Relaxed structures: Ba3SiCl2

One point defect at a time was put into Ba3SiCl2: Si vacancy; Cl vacancy. The perfect cell has 30 atoms. Its lattice was held, and the atoms relaxed.

Ba3SiCl2 (Immm), relaxed in r2SCAN+rVV10:
{"group": "Immm", "cell": {"a": 4.776, "b": 6.517, "c": 13.665}, "sites": [["Ba", "2a", 0, 0, 0], ["Ba", "4i", 0, 0, 0.3407], ["Cl", "4j", 0, 0.5, 0.3343], ["Si", "2d", 0, 0.5, 0]]}

A neutral Si vacancy in Ba3SiCl2 (Immm), 30-atom cell, relaxed in r2SCAN:
{"group": "C2/m", "cell": {"a": 15.829, "b": 13.888, "c": 11.63, "beta": 121.17}, "sites": [["Ba", "2b", 0, 0.5, 0], ["Ba", "4g", 0, 0.1575, 0], ["Ba", "4i", 0.0981, 0, 0.3992], ["Ba", "4i", 0.2057, 0.5, 0.8069], ["Ba", "8j", 0.1024, 0.3393, 0.3968], ["Ba", "8j", 0.2013, 0.1571, 0.8009], ["Cl", "4h", 0, 0.1665, 0.5], ["Cl", "8j", 0.0992, 0.336, 0.8946], ["Cl", "8j", 0.2013, 0.166, 0.3033], ["Si", "4i", 0.1035, 0, 0.9042], ["Si", "4i", 0.1962, 0.5, 0.3046]]}

A neutral Si vacancy in Ba3SiCl2 (Immm), 30-atom cell, relaxed in PBEsol:
{"group": "C2/m", "cell": {"a": 15.459, "b": 13.568, "c": 11.365, "beta": 120.99}, "sites": [["Ba", "2b", 0, 0.5, 0], ["Ba", "4g", 0, 0.1611, 0], ["Ba", "4i", 0.0978, 0, 0.3984], ["Ba", "4i", 0.2034, 0.5, 0.8031], ["Ba", "8j", 0.1016, 0.3362, 0.3977], ["Ba", "8j", 0.2012, 0.1605, 0.8007], ["Cl", "4h", 0, 0.1643, 0.5], ["Cl", "8j", 0.0991, 0.3361, 0.8951], ["Cl", "8j", 0.2006, 0.1657, 0.3035], ["Si", "4i", 0.1049, 0, 0.906], ["Si", "4i", 0.1958, 0.5, 0.3055]]}

A neutral Si vacancy in Ba3SiCl2 (Immm), 30-atom cell, relaxed in r2SCAN+rVV10:
{"group": "C2/m", "cell": {"a": 15.741, "b": 13.665, "c": 11.564, "beta": 121.24}, "sites": [["Ba", "2b", 0, 0.5, 0], ["Ba", "4g", 0, 0.1602, 0], ["Ba", "4i", 0.0979, 0, 0.3988], ["Ba", "4i", 0.2043, 0.5, 0.8047], ["Ba", "8j", 0.102, 0.3372, 0.3976], ["Ba", "8j", 0.2015, 0.1595, 0.8013], ["Cl", "4h", 0, 0.1656, 0.5], ["Cl", "8j", 0.0989, 0.3362, 0.8948], ["Cl", "8j", 0.2009, 0.1654, 0.3031], ["Si", "4i", 0.1043, 0, 0.9052], ["Si", "4i", 0.1962, 0.5, 0.305]]}

A neutral Cl vacancy in Ba3SiCl2 (Immm), 30-atom cell, spin-polarized, relaxed in r2SCAN:
29
Lattice="7.2025 3.2803 -6.9442 7.2025 3.2803 6.9442 9.6034 -6.5607 0" pbc="T T T"
Ba 9.603 0.008 -4.759
Ba 14.408 -0.009 -4.779
Cl 14.437 -3.28 -4.642
Cl 9.606 3.29 -4.636
Cl 7.185 0.012 -2.295
Cl 12.006 0.013 -2.304
Cl 16.806 0 -2.319
Ba 12.026 -3.28 -2.175
Ba 16.81 -3.275 -2.169
Ba 12.004 3.28 -2.164
Si 4.799 -3.278 0
Si 9.603 -3.28 -0.013
Si 14.408 -3.282 0
Ba 4.802 0 0.006
Ba 9.597 -0.003 -0.011
Ba 14.397 0.005 -0.006
Ba 19.215 -0.005 -0.006
Si 9.602 3.275 0.006
Si 14.406 3.286 0.006
Ba 12.001 -3.272 2.165
Ba 7.202 3.272 2.185
Ba 12.004 3.28 2.177
Cl 7.2 -0.01 2.308
Cl 11.972 0 2.302
Cl 14.403 -3.293 4.64
Cl 9.621 3.268 4.649
Ba 9.599 -0.005 4.775
Ba 14.383 0 4.77
Ba 7.209 3.283 6.934

A neutral Cl vacancy in Ba3SiCl2 (Immm), 30-atom cell, spin-polarized, relaxed in PBEsol:
29
Lattice="7.0299 3.2137 -6.7838 7.0299 3.2137 6.7838 9.3732 -6.4275 0" pbc="T T T"
Ba 9.376 0.016 -4.593
Ba 14.059 -0.011 -4.603
Cl 14.081 -3.215 -4.538
Cl 9.381 3.223 -4.534
Cl 16.403 0 -2.256
Ba 11.738 -3.217 -2.176
Ba 16.41 -3.206 -2.188
Cl 7.021 0.011 -2.242
Cl 11.713 0.009 -2.245
Ba 11.716 3.214 -2.173
Si 9.373 -3.214 -0.005
Si 14.063 -3.211 -0.005
Ba 4.687 0 0.001
Ba 9.368 -0.003 -0.008
Ba 14.049 0.007 -0.014
Ba 18.757 -0.007 -0.014
Si 9.368 3.21 0.01
Si 14.065 3.217 0.01
Ba 11.718 -3.203 2.181
Cl 7.022 -0.009 2.25
Cl 11.696 0.002 2.245
Ba 7.028 3.198 2.19
Ba 11.716 3.214 2.19
Cl 14.063 -3.222 4.538
Cl 9.382 3.203 4.542
Ba 9.367 -0.008 4.596
Ba 14.039 0.003 4.607
Si 11.713 -0.003 6.778
Ba 7.035 3.217 6.776

A neutral Cl vacancy in Ba3SiCl2 (Immm), 30-atom cell, spin-polarized, relaxed in r2SCAN+rVV10:
29
Lattice="7.1643 3.2586 -6.8324 7.1643 3.2586 6.8324 9.5524 -6.5171 0" pbc="T T T"
Ba 14.33 -0.008 -4.66
Cl 14.354 -3.259 -4.572
Ba 9.553 0.006 -4.642
Cl 9.555 3.267 -4.566
Cl 7.15 0.01 -2.256
Cl 11.944 0.012 -2.261
Cl 16.717 0 -2.277
Ba 11.962 -3.258 -2.179
Ba 16.721 -3.255 -2.178
Ba 11.941 3.259 -2.17
Si 9.552 -3.259 -0.01
Si 14.332 -3.26 -0.002
Ba 4.776 0 0.005
Ba 9.547 -0.003 -0.01
Ba 14.326 0.005 -0.004
Ba 19.107 -0.005 -0.004
Si 9.549 3.253 0.006
Si 14.332 3.264 0.006
Ba 11.939 -3.251 2.172
Ba 7.163 3.252 2.19
Ba 11.941 3.259 2.182
Cl 7.162 -0.008 2.267
Cl 11.915 0.001 2.26
Cl 14.325 -3.27 4.571
Cl 9.567 3.248 4.577
Ba 9.548 -0.004 4.654
Ba 14.307 -0.001 4.653
Si 11.937 0.002 6.83
Ba 7.17 3.261 6.823
